Relaxed point defects in BaO (Fm-3m)

Each is one defect in a periodic cell, named by the atoms that it adds and removes. Nearby atoms may have rearranged, and its site needn't be the most stable one. Unless it was free, the lattice is the bulk crystal's, which may come from another functional.

K in place of one Ba atom (Ba26KO27, charge -1), loosely relaxed in r2SCAN:
54
Lattice="-8.3159 0 8.3159 0 8.3159 8.3159 -8.3159 8.3159 0" pbc="T T T"
Ba -2.737 2.735 0.003
Ba -8.322 5.582 2.745
Ba -11.053 8.316 2.742
Ba -5.581 8.317 2.748
Ba -8.319 11.051 2.741
O -2.771 2.774 2.78
O -5.536 5.54 2.773
O -8.309 8.317 2.886
O -5.534 2.772 5.543
O -8.302 5.531 5.535
Ba -5.539 5.55 5.549
O -2.764 5.544 5.543
O -11.097 8.318 5.527
Ba -8.325 8.315 5.541
O -5.53 8.316 5.538
O -8.304 11.106 5.533
Ba -5.539 11.081 5.547
Ba -8.317 2.746 5.583
Ba -11.082 5.548 5.551
Ba -13.895 8.314 5.581
Ba -2.745 8.316 5.59
Ba -11.085 11.087 5.554
Ba -8.317 13.889 5.584
Ba -5.578 2.745 8.318
O -8.309 2.885 8.318
O -11.102 5.528 8.323
Ba -8.322 5.546 8.323
O -5.526 5.527 8.319
Ba -2.736 5.582 8.317
O -13.741 8.315 8.318
Ba -11.08 8.316 8.316
O -8.299 8.316 8.31
Ba -5.535 8.317 8.326
O -2.881 8.317 8.323
K -0.005 8.315 8.318
O -11.103 11.103 8.323
Ba -8.324 11.085 8.323
O -5.526 11.105 8.317
O -8.307 13.747 8.32
Ba -5.576 13.89 8.316
Ba -11.084 5.544 11.089
O -8.309 5.528 11.109
Ba -5.548 5.551 11.09
O -11.091 8.316 11.106
Ba -8.311 8.317 11.083
O -5.515 8.315 11.107
O -13.85 11.092 11.089
Ba -11.082 11.09 11.089
O -8.309 11.104 11.107
Ba -5.548 11.08 11.091
O -11.088 13.858 11.094
O -8.309 8.319 13.744
O -11.08 11.089 13.86
O -13.849 13.858 13.858

K in place of one Ba atom (Ba26KO27, charge +1), relaxed in r2SCAN:
54
Lattice="-8.3159 0 8.3159 0 8.3159 8.3159 -8.3159 8.3159 0" pbc="T T T"
Ba -5.533 2.838 2.704
O -5.545 5.604 2.68
Ba -10.991 8.317 2.683
O -2.784 2.729 2.793
Ba -5.581 8.317 2.866
O -8.291 8.318 3.007
Ba -13.501 8.315 5.191
O -5.432 8.314 5.446
O -5.443 2.798 5.453
Ba -11.012 5.481 5.541
Ba -5.521 5.497 5.532
Ba -11.011 11.15 5.542
Ba -8.231 2.725 5.647
O -8.236 5.471 5.605
O -2.671 5.601 5.554
O -10.922 8.314 5.612
Ba -8.288 8.317 5.589
Ba -2.846 8.316 5.595
O -8.236 11.161 5.606
O -14.731 8.318 7.441
Ba -5.64 2.723 8.242
O -5.596 5.461 8.244
O -5.596 11.172 8.245
Ba -11.095 2.795 8.324
Ba -8.319 5.534 8.333
O -11.203 5.605 8.312
Ba -11.001 8.317 8.321
Ba -5.585 8.316 8.297
O -3.006 8.318 8.299
O -11.204 11.03 8.312
Ba -8.319 11.099 8.334
Ba -11.095 13.838 8.324
O -8.4 2.933 8.405
O -8.399 13.703 8.404
O -8.455 8.318 8.47
K -0.322 8.318 8.633
O -5.604 8.315 10.93
Ba -8.308 8.317 11.026
O -13.859 11.029 10.998
Ba -13.848 13.793 11.02
Ba -8.311 2.796 11.099
Ba -11.073 5.561 11.084
O -11.102 8.316 11.109
Ba -11.072 11.071 11.084
Ba -8.311 13.839 11.1
O -11.099 13.904 11.108
O -8.305 5.604 11.209
O -8.304 11.029 11.211
Ba -13.837 11.134 13.848
O -13.759 13.832 13.768
O -10.987 11.03 13.87
Ba -16.547 13.907 13.961
O -7.501 8.314 14.67
Ba -13.956 13.911 16.557
